Relaxed structures: GaAs0.4375P0.5625/AlP on GaP(110)

Each layer is strained to the substrate's lattice, and an alloy is one quasirandom cell.

Bulk GaAs0.4375P0.5625, strained in its (110) plane (7 As, 16 Ga and 9 P atoms), relaxed in r2SCAN+rVV10:
32
Lattice="7.6863 0 0 0 10.87 0 0 0 7.8921" pbc="T T T"
Ga 7.684 0.058 0.933
Ga 3.892 5.443 0.933
Ga 7.636 5.434 0.939
Ga 3.847 0.096 0.979
As 1.927 4.053 0.967
P 5.758 4.053 0.965
As 1.931 9.512 0.962
As 5.756 9.508 0.966
P 3.859 1.374 2.975
As 7.673 1.368 2.973
Ga 1.964 2.739 3.012
Ga 5.725 2.785 2.961
As 3.859 6.756 2.973
As 7.67 6.756 2.973
Ga 1.921 8.164 2.96
Ga 5.765 8.212 3.013
Ga 3.892 0.05 4.942
Ga 7.637 0.011 4.985
P 1.928 4.056 4.956
P 5.759 4.053 4.953
Ga 3.846 5.395 4.985
Ga 7.684 5.387 4.979
As 1.93 9.514 4.955
P 5.755 9.514 4.957
P 3.858 1.372 6.892
P 7.672 1.375 6.89
Ga 1.924 2.683 6.856
Ga 5.762 2.73 6.903
P 3.858 6.76 6.89
P 7.671 6.762 6.89
Ga 1.929 8.078 6.902
Ga 5.757 8.126 6.855

A superlattice of the two layers (32 Al, 14 As, 32 Ga and 50 P atoms), relaxed in r2SCAN:
128
Lattice="7.6863 0 0 0 10.87 0 0 0 31.2863" pbc="T T T"
Ga 7.685 0.069 0.946
Ga 3.887 5.456 0.936
Ga 3.845 0.111 1.009
As 1.928 4.054 0.986
P 5.756 4.057 0.977
Ga 7.639 5.442 0.951
As 1.933 9.521 0.963
As 5.753 9.517 0.986
P 3.86 1.39 3
As 7.672 1.381 2.987
Ga 1.963 2.751 3.037
Ga 5.725 2.8 2.982
As 3.86 6.766 2.983
As 7.668 6.766 2.986
Ga 1.92 8.173 2.965
Ga 5.765 8.224 3.034
Ga 7.637 0.022 4.999
Ga 3.891 0.059 4.961
P 1.928 4.068 4.979
P 5.759 4.067 4.973
Ga 3.846 5.409 5
Ga 7.683 5.4 4.995
As 1.929 9.521 4.966
P 5.755 9.525 4.979
P 3.857 1.381 6.911
P 7.672 1.384 6.908
Ga 1.924 2.695 6.879
Ga 5.761 2.74 6.921
P 3.857 6.771 6.908
P 7.671 6.773 6.908
Ga 1.928 8.091 6.919
Ga 5.757 8.138 6.878
Ga 7.684 0.067 8.846
Ga 7.635 5.444 8.85
Ga 3.891 5.453 8.846
Ga 3.846 0.104 8.89
As 1.926 4.063 8.885
P 5.757 4.064 8.874
As 1.931 9.519 8.878
As 5.756 9.516 8.885
P 3.86 1.387 10.879
As 7.672 1.379 10.887
Ga 1.963 2.75 10.933
Ga 5.725 2.798 10.87
As 3.859 6.763 10.891
As 7.669 6.761 10.888
Ga 1.92 8.17 10.879
Ga 5.766 8.22 10.936
Ga 3.89 0.064 12.841
Ga 7.641 0.025 12.901
P 1.929 4.062 12.885
P 5.758 4.061 12.866
Ga 3.845 5.412 12.911
Ga 7.685 5.399 12.897
As 1.931 9.524 12.874
P 5.755 9.525 12.883
P 3.851 1.36 14.804
P 7.679 1.363 14.827
Ga 1.924 2.703 14.8
Ga 5.763 2.72 14.805
P 3.852 6.774 14.827
P 7.678 6.776 14.811
Ga 1.926 8.112 14.841
Ga 5.76 8.147 14.795
P 1.921 4.066 16.735
P 5.766 4.067 16.743
Al 7.685 5.426 16.745
P 1.921 9.499 16.75
P 5.766 9.498 16.733
Al 3.845 10.857 16.729
Al 7.685 10.858 16.743
Al 3.845 5.421 16.755
P 0.001 1.344 18.677
P 3.842 1.343 18.667
Al 1.922 2.711 18.668
Al 5.765 2.706 18.672
P 0.001 6.783 18.678
P 3.843 6.783 18.681
Al 1.922 8.149 18.683
Al 5.765 8.147 18.67
P 1.922 4.063 20.607
P 5.765 4.062 20.609
Al 0 5.428 20.611
Al 3.844 5.428 20.613
P 1.922 9.501 20.617
P 5.765 9.5 20.608
Al 0 10.864 20.613
Al 3.843 10.866 20.609
P 0 1.348 22.548
P 3.844 1.347 22.548
Al 1.922 2.712 22.544
Al 5.765 2.712 22.548
P 0 6.78 22.548
P 3.844 6.781 22.548
Al 1.922 8.145 22.549
Al 5.765 8.147 22.544
P 1.922 4.063 24.479
P 5.765 4.062 24.488
Al 0 5.428 24.484
Al 3.844 5.428 24.482
P 1.922 9.501 24.481
P 5.765 9.5 24.478
Al 0 10.864 24.482
Al 3.844 10.866 24.486
P 0.001 1.344 26.419
P 3.843 1.343 26.43
Al 1.922 2.709 26.413
Al 5.765 2.708 26.425
P 0.001 6.783 26.419
P 3.843 6.783 26.415
Al 1.922 8.148 26.414
Al 5.765 8.146 26.412
P 1.921 4.066 28.342
Al 3.845 5.422 28.345
P 1.921 9.498 28.35
P 5.765 9.498 28.346
P 5.766 4.065 28.359
Al 7.685 5.427 28.353
Al 3.846 10.859 28.371
Al 7.684 10.861 28.355
P 3.852 1.363 30.298
P 7.677 1.366 30.273
Al 1.923 2.695 30.26
Al 5.763 2.729 30.306
P 3.85 6.774 30.273
P 7.679 6.775 30.291
Al 1.925 8.121 30.265
Al 5.761 8.132 30.266
